Relaxed crystal structures

PdSnS (Pca21), relaxed in r2SCAN:
{"group": "Pca2_1", "cell": {"a": 6.185, "b": 6.187, "c": 6.155}, "sites": [["Pd", "4a", -0.0062, 0.2655, 0], ["Sn", "4a", 0.6129, 0.8645, 0.6097], ["S", "4a", 0.3771, 0.63, 0.3765]]}

ErPdAs (F-43m), relaxed in r2SCAN:
{"group": "F-43m", "cell": {"a": 6.286}, "sites": [["Er", "4a", 0, 0, 0], ["As", "4b", 0.5, 0.5, 0.5], ["Pd", "4c", 0.25, 0.25, 0.25]]}

DyPdSb (F-43m), relaxed in r2SCAN:
{"group": "F-43m", "cell": {"a": 6.559}, "sites": [["Dy", "4a", 0, 0, 0], ["Sb", "4b", 0.5, 0.5, 0.5], ["Pd", "4c", 0.25, 0.25, 0.25]]}

DyPdSb (F-43m), relaxed in r2SCANh:
{"group": "F-43m", "cell": {"a": 6.544}, "sites": [["Dy", "4a", 0, 0, 0], ["Sb", "4b", 0.5, 0.5, 0.5], ["Pd", "4c", 0.25, 0.25, 0.25]]}

DyPdSb (Pnma), relaxed in r2SCAN:
{"group": "Pnma", "cell": {"a": 7.41, "b": 4.411, "c": 8.079}, "sites": [["Dy", "4c", -0.0175, 0.25, 0.2037], ["Sb", "4c", 0.2449, 0.25, 0.6092], ["Pd", "4c", 0.3629, 0.25, 0.9327]]}
